Relaxed surfaces of Zn2Sn2As3N (C2)

Miller indices refer to the conventional cell with roughly a = 12.5 Å, b = 5.7 Å, c = 5.6 Å, beta = 116.3°. A slab's termination, or an adsorbate's site, needn't be the most stable one. Unless it was free, the lattice is the bulk crystal's, which may come from another functional.

A (001) slab (18 As, 6 N, 12 Sn and 12 Zn atoms), relaxed in r2SCAN:
48
Lattice="5.6205 0 0 0 12.3559 0 0 0 29.2563" pbc="T T F"
As 3.777 0.914 7.093
As 3.588 3.372 7.842
As 1.103 9.857 7.987
Zn 5.431 1.624 8.585
Sn 5.302 5.888 8.679
Zn 2.771 8.423 8.79
Sn 2.406 12.027 9.011
N 4.105 7.48 9.733
N 1.208 1.255 9.835
Sn 2.429 3.007 10.126
Sn 5.39 9.181 10.199
As 1.08 5.09 10.847
As 3.977 11.213 10.984
Zn 2.859 6.777 11.211
Zn 5.597 0.66 11.341
As 4.12 2.531 12.108
As 1.359 8.625 12.196
Zn 0.082 4.282 13.011
Zn 2.872 10.428 13.076
As 4.04 6.075 13.224
As 1.238 12.247 13.266
Sn 2.449 2.037 14.064
Sn 5.23 8.199 14.113
N 1.241 3.727 14.6
N 4.051 9.901 14.657
Sn 2.419 5.429 15.143
Sn 5.259 11.591 15.192
As 4.048 1.381 15.991
As 1.23 7.553 16.032
Zn 0.061 3.2 16.18
Zn 2.893 9.347 16.245
As 4.169 5.003 17.06
As 1.309 11.097 17.149
Zn 2.787 0.613 17.915
Zn 0.048 6.852 18.045
As 1.167 2.415 18.272
As 3.89 8.538 18.41
Sn 2.579 4.447 19.057
Sn 5.239 10.621 19.13
N 4.018 0.017 19.421
N 1.294 6.148 19.523
Sn 5.217 1.601 20.245
Zn 5.582 5.205 20.466
Sn 2.492 7.74 20.578
Zn 2.621 12.005 20.672
As 3.914 3.772 21.269
As 0.778 10.256 21.415
As 0.967 0.358 22.163

A (001) slab (9 As, 3 N, 6 Sn and 6 Zn atoms), relaxed in r2SCAN with the first 8 atoms held:
24
Lattice="5.6205 0 0 -2.8103 6.1779 0 0 0 28.3093" pbc="T T F"
As 4.09 2.483 12.132
Zn -0.004 4.271 13.079
As -1.635 6.096 13.216
Sn 2.396 2.019 14.103
N 1.2 3.725 14.628
Sn 2.396 5.431 15.153
As 3.985 1.354 16.04
Zn -0.004 3.179 16.177
As 1.589 5.846 7.159
As 3.379 4.154 7.834
Zn -0.094 1.259 8.448
Sn -0.364 5.707 9.058
N 1.337 1.29 9.708
Sn 2.48 3.062 10.113
As 1.143 5.042 11.067
Zn 0.016 0.709 11.251
As -1.525 4.958 17.066
Zn 2.716 0.675 18.032
As 1.002 2.386 18.337
Sn 2.441 4.417 19.057
N 1.143 6.13 19.459
Zn -0.204 5.224 20.434
Sn -0.425 1.488 20.503
As 3.757 3.823 21.244

A (110) slab (9 As, 3 N, 6 Sn and 6 Zn atoms), relaxed in r2SCAN with the first 8 atoms held:
24
Lattice="5.5757 0 0 -2.7517 6.2043 0 0 0 28.4855" pbc="T T F"
Zn 3.931 3.595 12.151
As -0.172 5.556 12.477
Zn 1.644 1.493 13.219
N 2.788 3.089 13.758
Sn 1.558 4.785 14.239
As 0.172 0.6 14.995
Sn 4.018 2.478 15.411
As 0 4.398 16.335
As 0.148 2.994 7.003
Zn 4.055 1.549 7.753
Zn -0.711 4.922 8.333
N 2.799 0.544 8.782
Sn 1.43 2.244 9.177
As 3.01 4.24 9.862
Sn 1.327 6.129 10.481
As 0.014 1.874 11.346
Zn -1.643 6.156 17.162
As 2.63 1.892 17.48
Zn 1.561 3.929 18.343
N 2.703 5.576 18.652
Sn 4.422 1.127 19.273
Sn -1.401 4.878 20.061
As 0.7 2.655 20.411
As 2.395 0.928 21.047

A (100) slab (18 As, 6 N, 12 Sn and 12 Zn atoms), relaxed in r2SCAN:
48
Lattice="5.6205 0 0 0 11.1514 0 0 0 30.901" pbc="T T F"
As 1.771 0.474 7.091
As 3.413 2.365 7.126
Sn 5.3 1.275 8.589
Sn 4.65 6.908 8.555
Zn 2.603 10.308 8.909
Zn 2.995 3.923 8.965
As 1.276 8.242 9.639
N 3.949 5.437 9.921
N 4.144 11.108 9.917
As 1.165 2.83 10.099
Zn 2.697 6.692 11.038
Zn 2.925 1.125 11.102
Sn 5.314 9.832 11.134
Sn 5.171 4.409 11.336
As 1.239 0.157 12.617
As 4.018 8.133 12.621
As 4.009 2.595 12.748
As 1.196 5.799 12.742
Sn 2.456 9.593 14.123
Sn 2.402 4.009 14.187
Zn 0.046 1.605 14.259
Zn 5.606 7.271 14.286
N 1.225 8.401 15.434
As 4.136 0 15.451
N 1.225 2.75 15.467
As 4.108 5.576 15.451
Zn 5.606 3.881 16.615
Zn 0.046 9.547 16.642
Sn 2.402 7.142 16.714
Sn 2.456 1.559 16.778
As 1.196 5.353 18.159
As 4.009 8.556 18.153
As 4.018 3.019 18.28
As 1.239 10.994 18.284
Sn 5.171 6.743 19.566
Sn 5.314 1.319 19.767
Zn 2.925 10.026 19.799
Zn 2.697 4.459 19.863
As 1.165 8.322 20.802
N 4.144 0.043 20.984
N 3.949 5.715 20.98
As 1.276 2.909 21.263
Zn 2.995 7.228 21.936
Zn 2.603 0.843 21.992
Sn 4.65 4.244 22.346
Sn 5.3 9.877 22.312
As 3.413 8.787 23.775
As 1.771 10.678 23.81

A (201) slab (12 As, 4 N, 8 Sn and 8 Zn atoms), relaxed in r2SCAN with the first 13 atoms held:
32
Lattice="5.6205 0 0 -2.8103 9.997 0 0 0 28.3505" pbc="T T F"
As 1.175 0.265 11.955
Sn -0.414 7.999 12.236
N -1.61 6.259 12.633
Sn -0.414 4.518 13.03
As 3.985 2.255 13.31
Zn -0.004 0.606 14.103
Zn 2.806 6.559 14.248
As 1.279 8.581 14.175
As 1.175 4.909 15.04
Sn 2.396 2.646 15.321
N 1.2 0.906 15.718
Sn -0.414 9.163 16.115
As -1.635 6.9 16.395
As 0.49 0.781 7.651
Zn 2.459 1.161 8.708
Sn -0.54 3.119 8.809
N 3.862 1.64 9.853
As 1.05 7.567 10.048
Sn 2.302 9.912 9.962
As 1.161 4.007 10.955
Zn 2.651 2.1 11.337
Zn 2.528 6.084 11.298
Zn -0.263 1.056 17.068
Zn -0.09 5.155 17.059
As 4.033 3.176 17.344
As 1.023 9.615 18.306
Sn 2.322 7.308 18.392
N 1.154 5.539 18.575
Sn 2.142 3.738 19.29
Zn -0.262 5.917 19.762
As 3.566 7.207 20.765
As 3.677 4.825 21.181
